Relaxed point defects in Ba3SiS5 (Pnma)

Each is one defect in a periodic cell, named by the atoms that it adds and removes. Nearby atoms may have rearranged, and its site needn't be the most stable one. Unless it was free, the lattice is the bulk crystal's, which may come from another functional.

Al in place of one Si atom (AlBa48S80Si15, atomic moments summing to 0.6 μB), relaxed in r2SCAN+rVV10:
144
Lattice="0 0 -17.0895 11.941 9.4776 -8.5448 11.941 -9.4776 -8.5448" pbc="T T T"
Ba 21.73 -0.161 -30.558
Ba 17.63 -2.366 -28.942
S 20.612 2.369 -28.629
S 20.7 -2.369 -28.346
S 17.238 0.615 -28.314
S 17.239 4.125 -28.312
Si 16.736 2.37 -27.28
S 14.729 -2.366 -27.188
S 14.73 7.104 -27.188
S 14.636 -7.108 -26.899
S 14.636 2.369 -26.91
Ba 20.068 0.184 -26.284
S 17.977 -2.365 -25.78
S 17.828 2.369 -25.485
Ba 15.743 -4.562 -24.953
Ba 15.748 -0.198 -24.983
Ba 15.747 4.936 -24.982
Ba 12.227 -7.108 -24.652
Ba 12.263 2.37 -24.691
S 12.594 -4.121 -24.062
S 12.593 8.861 -24.062
Si 19.08 -2.365 -23.991
S 12.588 -0.612 -24.019
S 12.587 5.352 -24.021
S 18.584 -4.126 -22.973
Si 13.103 -2.384 -23.005
S 18.577 -0.599 -22.97
Si 13.102 7.123 -23.005
S 15.097 2.37 -22.924
S 15.199 -2.366 -22.641
Ba 18.189 2.37 -22.319
Ba 9.789 -4.577 -22.012
Ba 9.752 -0.253 -21.975
Ba 21.721 -0.176 -22.023
Ba 9.751 4.994 -21.974
S 11.789 2.37 -21.566
S 11.886 -7.108 -21.48
S 12.014 -2.396 -21.208
S 12.014 7.135 -21.208
Ba 14.094 0.172 -20.705
Ba 14.094 4.567 -20.705
Ba 14.154 -4.938 -20.639
Ba 5.689 -2.372 -20.397
Ba 17.637 -2.35 -20.426
S 8.655 2.369 -20.076
S 20.634 2.369 -20.089
S 8.76 -2.369 -19.802
S 20.714 -2.346 -19.812
S 17.249 0.62 -19.781
S 17.249 4.12 -19.781
Si 10.77 -7.108 -19.7
S 5.295 0.605 -19.732
Si 10.751 2.37 -19.728
S 5.296 4.135 -19.731
S 11.244 -8.873 -18.668
S 11.244 -5.342 -18.669
S 11.285 0.617 -18.707
Si 4.794 2.37 -18.705
Si 16.742 2.37 -18.746
S 11.284 4.123 -18.707
S 14.725 -2.331 -18.634
S 14.725 7.07 -18.634
S 14.642 2.37 -18.383
S 14.628 -7.107 -18.278
Ba 11.665 -2.368 -18.042
Ba 11.665 7.108 -18.043
Ba 8.128 -4.922 -17.738
Ba 8.131 0.184 -17.716
Ba 20.083 0.189 -17.749
Ba 8.131 4.557 -17.716
S 6.035 -2.373 -17.235
S 17.979 -2.334 -17.22
S 17.842 2.37 -16.954
S 5.896 2.37 -16.918
Ba 15.761 -4.559 -16.457
Ba 3.802 -0.177 -16.408
Ba 15.737 -0.174 -16.43
Ba 15.737 4.914 -16.43
Ba 12.222 -7.107 -16.161
Ba 12.216 2.37 -16.127
S 9.238 -2.379 -15.811
S 9.238 7.118 -15.811
S 9.135 -7.108 -15.526
S 12.605 -4.127 -15.498
S 12.592 -0.61 -15.497
S 9.158 2.37 -15.53
S 12.592 5.349 -15.497
S 12.603 8.867 -15.497
Si 7.139 -2.374 -15.446
Si 19.072 -2.355 -15.424
Si 13.106 -2.368 -14.469
Si 13.105 7.108 -14.469
S 6.636 -4.14 -14.426
S 18.577 -4.115 -14.391
S 6.643 -0.612 -14.427
S 18.573 -0.603 -14.382
S 15.107 2.369 -14.371
S 3.177 2.369 -14.344
S 3.258 -2.371 -14.096
S 15.201 -2.367 -14.097
Ba 18.176 2.37 -13.778
Ba 6.217 2.37 -13.709
Ba 9.78 -4.562 -13.479
Ba 9.768 -0.18 -13.478
Ba 9.767 4.92 -13.478
S 11.885 -7.108 -12.968
S 11.867 2.37 -12.936
S 12.004 -2.367 -12.677
S 12.004 7.106 -12.677
Ba 14.099 0.18 -12.166
Ba 14.099 4.559 -12.166
Ba 14.102 -4.899 -12.139
Ba 2.213 0.199 -12.094
Ba 5.695 -2.388 -11.882
S 8.673 2.37 -11.521
S 8.772 -2.392 -11.267
Si 10.791 -7.108 -11.169
S 5.379 0.512 -11.211
S 5.379 4.228 -11.21
Si 10.765 2.37 -11.145
Al 4.885 2.37 -10.162
S 11.294 -8.861 -10.133
S 11.293 -5.354 -10.133
S 11.263 0.615 -10.103
S 11.262 4.125 -10.103
Ba 11.661 -2.37 -9.501
Ba 11.661 7.11 -9.501
Ba 8.085 0.11 -9.272
Ba 8.085 4.63 -9.272
Ba 8.142 -4.927 -9.204
S 6.039 -2.404 -8.675
S 6.002 2.37 -8.21
Ba 3.819 -0.18 -7.913
S 9.228 -2.381 -7.26
S 9.227 7.12 -7.26
S 9.152 -7.107 -6.985
S 9.08 2.371 -6.987
Si 7.131 -2.383 -6.879
S 6.632 -4.135 -5.838
S 6.638 -0.622 -5.846
S 3.169 2.369 -5.797
S 3.26 -2.37 -5.552
Ba 6.212 2.37 -5.158
Ba 2.16 0.161 -3.593

Sn in place of one Si atom (Ba24S40Si7Sn, charge +2, atomic moments summing to 1.2 μB), loosely relaxed in r2SCAN+rVV10:
72
Lattice="0 -9.4776 -8.5448 0 9.4776 -8.5448 11.941 0 -8.5448" pbc="T T T"
Ba 9.778 -0.233 -21.996
S 11.797 2.367 -21.581
S 8.657 2.367 -20.098
S 8.782 -2.351 -19.815
S 5.267 0.608 -19.71
Si 10.754 2.368 -19.737
S 11.287 -5.353 -18.671
S 11.263 0.609 -18.717
S 11.263 4.127 -18.717
Ba 11.667 -2.361 -18.016
Ba 11.663 7.098 -18.016
Ba 8.156 -4.837 -17.833
Ba 8.122 0.185 -17.743
Ba 8.122 4.548 -17.743
S 6.035 -2.393 -17.282
S 5.875 2.366 -16.905
Ba 3.814 -0.197 -16.406
S 9.23 -2.38 -15.839
S 9.238 7.117 -15.839
S 9.117 -7.104 -15.505
Si 7.13 -2.39 -15.479
S 0.66 -0.613 -15.469
S 9.123 2.368 -15.536
Si 7.137 7.126 -15.481
S 6.648 -4.162 -14.454
S 6.629 5.376 -14.454
Si 1.155 -2.381 -14.448
S 6.629 -0.638 -14.449
S 3.168 2.373 -14.35
S 3.253 -2.384 -14.074
Ba 6.302 2.368 -13.822
Ba 6.2 -7.111 -13.64
Ba 9.776 -4.511 -13.454
Ba 9.771 -0.181 -13.494
Ba 9.771 4.919 -13.495
S 11.859 2.368 -12.97
S 0.079 -2.385 -12.637
Ba 2.155 0.159 -12.158
Ba 2.16 4.574 -12.162
Ba 2.138 -4.921 -12.119
Ba 5.712 -2.467 -11.92
Ba 5.719 7.204 -11.927
S 8.683 2.366 -11.539
S 5.421 0.44 -11.406
S 5.431 4.295 -11.407
S 8.784 -2.393 -11.271
S 5.272 -5.353 -11.165
Si 10.778 2.368 -11.162
Sn 4.883 2.37 -10.227
Si 4.771 -7.111 -10.144
S 2.8 -2.363 -10.085
S 11.285 0.611 -10.125
S 2.804 7.091 -10.086
S 2.68 -7.11 -9.786
S 2.553 2.368 -9.787
Ba 8.156 0.101 -9.281
S 6.045 -2.345 -8.74
S 6.099 2.369 -8.191
Ba 3.815 -4.537 -7.865
Ba 3.796 -0.195 -7.823
Ba 3.796 4.922 -7.81
Ba 0.339 -7.108 -7.611
Ba 0.228 2.368 -7.592
S 0.656 -4.126 -6.918
S 0.647 -0.606 -6.933
S 0.648 5.343 -6.937
Si 1.155 -2.36 -5.9
S 6.654 -0.578 -5.914
S 3.163 2.367 -5.826
S 3.252 -2.354 -5.526
S 0.082 -2.354 -4.083
Ba 2.139 0.188 -3.583

Sn in place of one Si atom (Ba24S40Si7Sn, charge -2), relaxed in r2SCAN+rVV10:
72
Lattice="0 -9.4776 -8.5448 0 9.4776 -8.5448 11.941 0 -8.5448" pbc="T T T"
Ba 9.749 -0.187 -21.937
S 11.8 2.403 -21.443
S 8.578 2.367 -20.078
S 8.759 -2.398 -19.8
S 5.285 0.596 -19.773
Si 10.666 2.391 -19.67
S 11.104 0.583 -18.69
S 11.109 4.139 -18.621
S 11.554 -5.326 -18.536
Ba 11.621 7.107 -18.062
Ba 11.622 -2.351 -18.016
Ba 8.083 -4.962 -17.7
Ba 8.039 0.161 -17.717
Ba 8.041 4.577 -17.74
S 5.987 -2.526 -17.32
S 5.839 2.374 -16.953
Ba 3.785 -0.263 -16.46
S 9.198 -2.358 -15.817
S 9.216 7.142 -15.807
S 9.207 -7.052 -15.459
Si 7.087 -2.414 -15.533
S 0.625 -0.629 -15.504
S 9.05 2.372 -15.5
Si 7.112 7.169 -15.459
S 6.534 -0.605 -14.674
Si 1.154 -2.382 -14.471
S 6.603 5.375 -14.506
S 6.617 -4.118 -14.405
S 3.144 2.307 -14.32
S 3.242 -2.408 -14.124
Ba 6.245 -7.099 -13.818
Ba 6.251 2.418 -13.844
Ba 9.763 -4.528 -13.454
Ba 9.781 4.957 -13.525
Ba 9.531 -0.108 -13.252
S 11.929 2.44 -12.948
S 0.06 -2.369 -12.666
Ba 2.189 -4.891 -12.158
Ba 2.164 4.517 -12.072
Ba 2.014 0.236 -12.041
Ba 5.693 -2.291 -11.9
Ba 5.675 7.022 -11.878
S 6.829 0.414 -11.623
S 8.86 2.723 -11.505
S 5.285 4.081 -11.292
S 5.279 -5.335 -11.214
S 8.781 -2.56 -11.217
Si 10.9 2.516 -11.124
Sn 4.809 1.723 -10.606
Si 4.774 -7.115 -10.21
S 11.296 0.668 -10.157
S 2.781 -2.288 -10.093
S 2.744 7.116 -10.121
S 2.689 -7.108 -9.82
S 2.303 2.474 -9.686
Ba 8.269 0.251 -9.041
S 5.992 -2.221 -8.686
S 5.901 2.211 -8.398
Ba 3.783 4.691 -8.043
Ba 3.791 -4.478 -7.915
Ba 3.698 -0.049 -7.816
Ba 0.155 2.354 -7.559
Ba 0.327 -7.12 -7.498
S 0.614 5.355 -6.965
S 0.666 -4.109 -6.923
S 0.618 -0.608 -6.937
Si 1.137 -2.346 -5.888
S 6.652 -0.616 -5.77
S 3.176 2.376 -5.752
S 3.236 -2.336 -5.529
S 0.01 -2.324 -4.119
Ba 2.127 0.193 -3.603

Sn in place of one Si atom (Ba24S40Si7Sn, charge -4), loosely relaxed in r2SCAN+rVV10:
72
Lattice="0 -9.4776 -8.5448 0 9.4776 -8.5448 11.941 0 -8.5448" pbc="T T T"
Ba 9.777 -0.221 -22.017
S 11.839 2.362 -21.44
S 8.607 2.362 -20.101
S 8.8 -2.103 -19.757
S 5.322 0.582 -19.785
Si 10.694 2.358 -19.676
S 11.249 -5.411 -18.715
S 11.095 4.168 -18.684
S 11.159 0.633 -18.601
Ba 11.625 -2.356 -18.1
Ba 11.595 7.11 -18.016
Ba 8.061 0.184 -17.741
Ba 8.036 4.549 -17.69
Ba 8.216 -4.981 -17.511
S 6.016 -2.417 -17.212
S 5.844 2.339 -16.933
Ba 3.747 -0.205 -16.453
S 9.247 -2.386 -15.818
S 9.171 7.067 -15.803
S 9.197 -7.194 -15.46
Si 7.142 -2.387 -15.451
S 0.602 -0.624 -15.474
S 9.08 2.374 -15.499
Si 7.057 7.1 -15.502
S 6.519 5.271 -14.674
S 3.068 2.367 -14.506
S 6.706 -4.137 -14.377
Si 1.138 -2.359 -14.426
S 6.659 -0.631 -14.443
S 3.233 -2.327 -14.071
Ba 6.261 -7.144 -13.902
Ba 9.802 -0.206 -13.566
Ba 6.105 2.264 -13.616
Ba 9.776 -4.554 -13.393
Ba 9.537 4.821 -13.272
S 0.012 -2.416 -12.662
Ba 2.164 -4.919 -12.191
Ba 2.355 0.372 -12.024
Ba 2.048 4.563 -11.995
Ba 5.693 -2.371 -11.89
Ba 5.647 6.937 -11.801
S 7.039 4.35 -11.626
S 8.885 1.936 -11.54
S 5.352 -5.382 -11.252
S 8.79 -2.383 -11.262
S 5.353 0.412 -11.134
Si 10.906 2.211 -11.144
Sn 4.797 3.439 -10.713
Si 4.815 -7.13 -10.218
S 2.731 -2.439 -10.128
S 2.707 7.201 -10.084
S 11.627 0.594 -10.029
S 2.719 -7.091 -9.872
S 2.374 2.435 -9.667
Ba 7.963 0.201 -9.219
S 5.982 -2.275 -8.756
S 5.881 2.54 -8.495
Ba 3.844 0.115 -8.177
Ba 3.782 -4.513 -7.923
Ba 3.737 4.816 -7.839
Ba 0.209 2.403 -7.568
Ba 0.313 -7.095 -7.53
S 0.603 -4.097 -7.004
S 0.656 -0.61 -6.991
S 0.641 5.371 -6.938
Si 1.166 -2.363 -5.954
S 6.595 -0.684 -5.811
S 3.201 2.358 -5.762
S 3.248 -2.371 -5.586
S 0.011 2.322 -4.417
S 0.058 -2.36 -4.158
Ba 2.218 0.151 -3.635

Sn in place of one Si atom (Ba24S40Si7Sn, charge -3, atomic moments summing to 0.5 μB), loosely relaxed in r2SCAN+rVV10:
72
Lattice="0 -9.4776 -8.5448 0 9.4776 -8.5448 11.941 0 -8.5448" pbc="T T T"
Ba 9.756 -0.19 -21.933
S 11.814 2.404 -21.438
S 8.585 2.365 -20.086
S 8.765 -2.388 -19.801
S 5.307 0.604 -19.785
Si 10.672 2.387 -19.67
S 11.096 0.575 -18.692
S 11.116 4.123 -18.604
S 11.582 -5.33 -18.546
Ba 11.614 7.103 -18.08
Ba 11.612 -2.357 -18.021
Ba 8.024 -4.959 -17.713
Ba 8.031 0.166 -17.705
Ba 8.038 4.564 -17.734
S 5.979 -2.51 -17.303
S 5.836 2.37 -16.944
Ba 3.776 -0.257 -16.475
S 9.181 -2.342 -15.81
S 9.22 7.132 -15.809
Si 7.069 -2.394 -15.512
S 0.612 -0.637 -15.521
S 9.046 2.364 -15.489
Si 7.115 7.151 -15.453
S 9.201 -7.042 -15.445
S 6.517 -0.577 -14.668
Si 1.155 -2.384 -14.484
S 6.613 5.361 -14.493
S 6.612 -4.086 -14.363
S 3.084 2.354 -14.442
S 3.242 -2.396 -14.134
Ba 6.252 -7.089 -13.855
Ba 6.146 2.431 -13.747
Ba 9.764 -4.519 -13.457
Ba 9.779 4.95 -13.543
Ba 9.523 -0.086 -13.253
S 11.933 2.435 -12.954
S 0.056 -2.377 -12.682
Ba 2.201 -4.889 -12.166
Ba 2.243 4.462 -12.052
Ba 2.033 0.23 -12.038
Ba 5.676 -2.245 -11.855
Ba 5.675 7.024 -11.876
S 6.936 0.406 -11.616
S 8.869 2.764 -11.513
S 5.299 -5.332 -11.217
S 8.785 -2.592 -11.21
S 5.311 4.144 -11.18
Si 10.901 2.524 -11.131
Sn 4.79 1.538 -10.676
Si 4.788 -7.112 -10.215
S 11.272 0.669 -10.167
S 2.746 -2.373 -10.104
S 2.735 7.131 -10.133
S 2.698 -7.119 -9.851
S 2.318 2.399 -9.692
Ba 8.236 0.258 -8.993
S 5.998 -2.247 -8.678
S 5.895 2.228 -8.416
Ba 3.81 4.638 -8.119
Ba 3.765 -4.499 -7.919
Ba 3.717 -0.033 -7.838
Ba 0.168 2.345 -7.564
Ba 0.315 -7.122 -7.513
S 0.62 5.352 -6.98
S 0.635 -4.107 -6.935
S 0.625 -0.615 -6.936
Si 1.138 -2.361 -5.889
S 6.67 -0.621 -5.775
S 3.18 2.385 -5.759
S 3.235 -2.364 -5.536
S 0.013 -2.332 -4.119
Ba 2.142 0.189 -3.632

Sn in place of one Si atom (Ba24S40Si7Sn, charge -1, atomic moments summing to 0.6 μB), relaxed in r2SCAN+rVV10:
72
Lattice="0 -9.4776 -8.5448 0 9.4776 -8.5448 11.941 0 -8.5448" pbc="T T T"
Ba 9.763 -0.177 -21.981
S 11.834 2.385 -21.455
S 8.611 2.377 -20.078
S 8.768 -2.384 -19.808
S 5.273 0.602 -19.761
Si 10.703 2.382 -19.681
S 11.153 0.591 -18.682
S 11.409 -5.336 -18.596
S 11.163 4.136 -18.638
Ba 11.652 -2.353 -18.035
Ba 11.634 7.107 -18.049
Ba 8.113 -4.951 -17.728
Ba 8.074 0.168 -17.727
Ba 8.076 4.579 -17.741
S 6.015 -2.471 -17.302
S 5.862 2.372 -16.951
Ba 3.804 -0.241 -16.438
S 9.233 -2.372 -15.827
S 9.228 7.131 -15.811
S 9.194 -7.084 -15.487
Si 7.125 -2.406 -15.521
S 0.651 -0.622 -15.486
S 9.073 2.373 -15.507
Si 7.126 7.156 -15.466
S 6.595 -0.625 -14.581
Si 1.155 -2.389 -14.47
S 6.615 5.385 -14.473
S 6.645 -4.145 -14.447
S 3.17 2.328 -14.32
S 3.249 -2.418 -14.118
Ba 6.267 2.421 -13.852
Ba 6.238 -7.1 -13.775
Ba 9.77 -4.554 -13.469
Ba 9.761 4.94 -13.477
Ba 9.626 -0.167 -13.357
S 11.887 2.397 -12.944
S 0.065 -2.372 -12.668
Ba 2.157 -4.916 -12.154
Ba 2.098 0.205 -12.107
Ba 2.159 4.559 -12.115
Ba 5.689 -2.415 -11.922
Ba 5.699 7.103 -11.884
S 6.271 0.426 -11.539
S 8.769 2.506 -11.502
S 5.304 4.194 -11.32
S 5.267 -5.355 -11.207
S 8.77 -2.462 -11.247
Si 10.84 2.436 -11.129
Sn 4.742 2.014 -10.445
Si 4.766 -7.12 -10.19
S 2.807 -2.276 -10.1
S 11.307 0.638 -10.127
S 2.751 7.12 -10.096
S 2.681 -7.108 -9.799
S 2.333 2.453 -9.72
Ba 8.205 0.225 -9.136
S 6.01 -2.267 -8.697
S 5.922 2.308 -8.334
Ba 3.782 4.8 -7.967
Ba 3.806 -4.494 -7.906
Ba 3.742 -0.097 -7.782
Ba 0.305 -7.116 -7.524
Ba 0.165 2.356 -7.544
S 0.619 5.346 -6.959
S 0.674 -4.116 -6.94
S 0.625 -0.607 -6.936
Si 1.143 -2.354 -5.901
S 6.649 -0.596 -5.827
S 3.158 2.374 -5.763
S 3.241 -2.347 -5.527
S 0.025 -2.349 -4.123
Ba 2.125 0.182 -3.583

Sn in place of one Si atom (Ba24S40Si7Sn, charge +1, atomic moments summing to 0.6 μB), loosely relaxed in r2SCAN+rVV10:
72
Lattice="0 -9.4776 -8.5448 0 9.4776 -8.5448 11.941 0 -8.5448" pbc="T T T"
Ba 9.759 -0.271 -21.963
S 11.777 2.368 -21.582
S 8.641 2.368 -20.091
S 8.761 -2.357 -19.811
S 5.273 0.612 -19.726
Si 10.737 2.369 -19.737
S 11.261 0.612 -18.719
S 11.259 4.123 -18.718
S 11.283 -5.356 -18.644
Ba 11.69 7.095 -18.052
Ba 11.693 -2.359 -18.048
Ba 8.159 -4.812 -17.842
Ba 8.123 0.18 -17.728
Ba 8.121 4.559 -17.735
S 6.035 -2.395 -17.245
S 5.892 2.368 -16.927
Ba 3.815 -0.22 -16.433
S 9.24 -2.38 -15.82
S 9.24 7.115 -15.822
S 9.136 -7.106 -15.486
Si 7.139 -2.39 -15.457
S 0.655 -0.612 -15.486
S 9.129 2.368 -15.53
Si 7.139 7.126 -15.458
Si 1.155 -2.382 -14.471
S 6.651 -4.165 -14.436
S 6.63 -0.639 -14.43
S 6.63 5.375 -14.432
S 3.178 2.369 -14.333
S 3.253 -2.387 -14.097
Ba 6.289 2.369 -13.831
Ba 6.172 -7.11 -13.652
Ba 9.767 -0.188 -13.482
Ba 9.768 4.921 -13.488
Ba 9.759 -4.467 -13.417
S 11.87 2.368 -12.941
S 0.063 -2.392 -12.676
Ba 2.164 0.144 -12.157
Ba 2.163 4.592 -12.153
Ba 2.143 -4.907 -12.124
Ba 5.705 -2.466 -11.893
Ba 5.701 7.202 -11.894
S 8.683 2.368 -11.52
S 5.434 0.443 -11.383
S 5.438 4.294 -11.381
S 8.762 -2.382 -11.27
S 5.273 -5.354 -11.181
Si 10.779 2.368 -11.144
Si 4.779 -7.109 -10.154
Sn 4.89 2.368 -10.221
S 2.794 -2.36 -10.098
S 11.283 0.616 -10.097
S 2.794 7.098 -10.097
S 2.688 -7.109 -9.802
S 2.567 2.366 -9.788
Ba 8.157 0.068 -9.298
S 6.033 -2.346 -8.7
S 6.115 2.368 -8.195
Ba 3.815 -4.521 -7.888
Ba 3.792 -0.21 -7.873
Ba 3.792 4.946 -7.87
Ba 0.376 -7.109 -7.594
Ba 0.221 2.368 -7.574
S 0.651 -0.605 -6.959
S 0.648 5.342 -6.961
S 0.654 -4.129 -6.942
Si 1.156 -2.36 -5.926
S 6.654 -0.576 -5.892
S 3.17 2.368 -5.836
S 3.253 -2.358 -5.553
S 0.063 -2.35 -4.132
Ba 2.145 0.167 -3.583

Sn in place of one Si atom (Ba48S80Si15Sn), relaxed in r2SCAN+rVV10:
144
Lattice="0 0 -17.0895 11.941 9.4776 -8.5448 11.941 -9.4776 -8.5448" pbc="T T T"
Ba 21.715 -0.182 -30.555
Ba 17.64 -2.366 -28.953
S 20.607 2.369 -28.635
S 20.707 -2.374 -28.357
S 17.251 0.613 -28.329
S 17.252 4.127 -28.329
Si 16.748 2.37 -27.297
S 14.733 -2.368 -27.194
S 14.733 7.107 -27.194
S 14.642 -7.108 -26.913
S 14.651 2.37 -26.926
Ba 20.073 0.189 -26.296
S 17.982 -2.356 -25.8
S 17.84 2.37 -25.502
Ba 15.755 -4.552 -24.984
Ba 15.746 -0.176 -24.993
Ba 15.747 4.914 -24.992
Ba 12.224 -7.108 -24.661
Ba 12.229 2.369 -24.672
S 12.594 -0.61 -24.059
S 12.595 5.348 -24.059
S 12.608 -4.124 -24.046
Si 19.092 -2.354 -24.016
S 12.608 8.862 -24.045
S 18.586 -4.099 -22.983
Si 13.108 -2.359 -23.023
S 18.588 -0.587 -22.997
Si 13.108 7.098 -23.023
S 15.12 2.369 -22.92
S 15.206 -2.353 -22.656
Ba 18.186 2.37 -22.327
Ba 9.774 -4.556 -22.01
Ba 9.78 -0.175 -22.02
Ba 21.717 -0.173 -22.017
Ba 9.78 4.915 -22.02
S 11.866 -7.108 -21.5
S 11.884 2.37 -21.495
S 12.011 -2.361 -21.23
S 12.011 7.1 -21.229
Ba 14.096 -4.89 -20.734
Ba 14.104 0.183 -20.704
Ba 14.104 4.556 -20.704
Ba 5.699 -2.373 -20.408
Ba 17.663 -2.275 -20.435
S 8.689 2.369 -20.069
S 20.615 2.369 -20.068
S 17.342 -5.184 -19.98
S 8.765 -2.364 -19.812
S 20.721 -2.345 -19.806
S 5.297 0.605 -19.766
S 17.248 0.628 -19.769
S 5.297 4.134 -19.766
S 17.249 4.111 -19.768
Si 10.762 -7.108 -19.711
Si 10.787 2.37 -19.703
S 11.246 -8.871 -18.68
S 11.246 -5.345 -18.679
S 11.29 0.613 -18.671
Si 4.794 2.369 -18.747
Si 16.738 2.37 -18.726
S 11.289 4.127 -18.67
S 14.738 -2.373 -18.64
S 14.738 7.111 -18.64
S 14.425 -7.107 -18.374
S 14.644 2.37 -18.363
Ba 11.671 -2.375 -18.056
Ba 11.67 7.114 -18.056
Ba 8.131 -4.927 -17.752
Ba 8.142 0.175 -17.747
Ba 20.078 0.186 -17.729
Ba 8.142 4.564 -17.748
S 6.041 -2.383 -17.255
S 17.978 -2.386 -17.23
S 5.909 2.369 -16.968
S 17.841 2.37 -16.941
Ba 15.731 -4.55 -16.381
Ba 3.814 -0.188 -16.44
Ba 15.747 -0.189 -16.435
Ba 15.747 4.928 -16.435
Ba 12.166 -7.108 -16.105
Ba 12.224 2.369 -16.121
S 9.25 -2.385 -15.824
S 9.25 7.123 -15.824
S 9.125 -7.107 -15.522
S 12.601 -4.13 -15.496
Si 7.151 -2.385 -15.471
S 12.6 -0.615 -15.502
S 9.153 2.37 -15.54
S 12.6 5.354 -15.503
S 12.601 8.868 -15.496
Si 19.075 -2.374 -15.436
S 6.646 -4.152 -14.452
Si 13.103 -2.369 -14.468
Si 13.103 7.108 -14.469
S 18.572 -4.123 -14.391
S 6.646 -0.64 -14.438
S 18.569 -0.609 -14.416
S 3.19 2.369 -14.365
S 15.117 2.369 -14.377
S 3.265 -2.385 -14.111
S 15.201 -2.369 -14.095
Ba 6.292 2.369 -13.861
Ba 18.186 2.37 -13.78
Ba 9.776 -4.564 -13.472
Ba 9.772 -0.187 -13.476
Ba 9.772 4.927 -13.477
S 11.87 2.37 -12.961
S 11.872 -7.108 -12.943
S 12.006 -2.368 -12.677
S 12.006 7.107 -12.678
Ba 14.103 -4.92 -12.155
Ba 2.154 0.152 -12.189
Ba 14.107 0.185 -12.169
Ba 14.108 4.554 -12.169
Ba 5.722 -2.464 -11.89
S 8.681 2.369 -11.535
S 5.4 0.446 -11.433
S 8.78 -2.393 -11.262
Si 10.77 -7.108 -11.152
Si 10.778 2.37 -11.166
Sn 4.811 2.371 -10.264
S 11.281 -8.862 -10.12
S 11.281 -5.353 -10.12
S 11.292 0.613 -10.137
S 11.292 4.127 -10.137
Ba 11.671 -2.372 -9.508
Ba 11.671 7.112 -9.508
Ba 8.137 -4.924 -9.185
Ba 8.167 0.16 -9.205
Ba 8.168 4.58 -9.206
S 6.037 -2.353 -8.685
S 6.036 2.371 -8.27
Ba 3.79 -0.189 -7.837
S 9.233 -2.37 -7.261
S 9.233 7.109 -7.261
S 9.148 -7.108 -6.986
S 9.182 2.37 -6.969
Si 7.134 -2.365 -6.892
S 6.627 -4.129 -5.872
S 6.632 -0.615 -5.847
S 3.182 2.369 -5.822
S 3.26 -2.369 -5.551
Ba 6.257 2.37 -5.177
Ba 2.163 0.181 -3.611

In in place of one Si atom (Ba24InS40Si7, charge -1), relaxed in r2SCAN+rVV10:
72
Lattice="0 -9.4776 -8.5448 0 9.4776 -8.5448 11.941 0 -8.5448" pbc="T T T"
Ba 9.807 -0.161 -22.022
S 11.887 2.37 -21.455
S 8.653 2.368 -20.082
S 8.788 -2.349 -19.818
S 5.281 0.616 -19.739
Si 10.751 2.369 -19.686
S 11.28 -5.355 -18.661
S 11.196 0.597 -18.657
S 11.195 4.139 -18.655
Ba 11.66 -2.368 -18.052
Ba 11.658 7.105 -18.052
Ba 8.108 -4.938 -17.753
Ba 8.113 0.176 -17.731
Ba 8.111 4.56 -17.732
S 6.037 -2.417 -17.258
S 5.885 2.367 -16.931
Ba 3.819 -0.219 -16.426
S 9.256 -2.391 -15.833
S 9.257 7.129 -15.833
S 9.226 -7.109 -15.502
Si 7.155 -2.393 -15.479
S 0.682 -0.623 -15.498
S 9.109 2.368 -15.516
Si 7.156 7.13 -15.48
Si 1.175 -2.384 -14.469
S 6.656 -0.633 -14.472
S 6.657 5.37 -14.473
S 6.676 -4.152 -14.437
S 3.166 2.368 -14.37
S 3.27 -2.416 -14.104
Ba 6.239 2.368 -13.783
Ba 6.255 -7.11 -13.732
Ba 9.806 -4.579 -13.479
Ba 9.757 -0.198 -13.462
Ba 9.758 4.935 -13.463
S 11.857 2.366 -12.943
S 0.078 -2.37 -12.676
Ba 2.143 -4.923 -12.135
Ba 2.205 0.169 -12.13
Ba 2.207 4.569 -12.129
Ba 5.743 -2.455 -11.908
Ba 5.742 7.191 -11.909
S 8.676 2.368 -11.534
S 5.397 0.397 -11.439
S 5.4 4.339 -11.441
S 8.788 -2.393 -11.274
S 5.283 -5.358 -11.193
Si 10.767 2.368 -11.147
In 4.796 2.369 -10.279
Si 4.777 -7.11 -10.165
S 2.78 -2.394 -10.081
S 11.278 0.614 -10.114
S 2.779 7.13 -10.079
S 2.686 -7.109 -9.798
S 2.428 2.368 -9.787
Ba 8.109 0.198 -9.205
S 6.038 -2.323 -8.713
S 6.01 2.368 -8.224
Ba 3.819 -4.522 -7.88
Ba 3.801 -0.117 -7.881
Ba 3.802 4.852 -7.881
Ba 0.307 -7.109 -7.551
Ba 0.226 2.367 -7.565
S 0.679 -4.118 -6.952
S 0.645 -0.608 -6.953
S 0.644 5.344 -6.952
Si 1.174 -2.358 -5.924
S 6.677 -0.588 -5.893
S 3.162 2.369 -5.769
S 3.27 -2.326 -5.56
S 0.077 -2.369 -4.131
Ba 2.145 0.181 -3.592
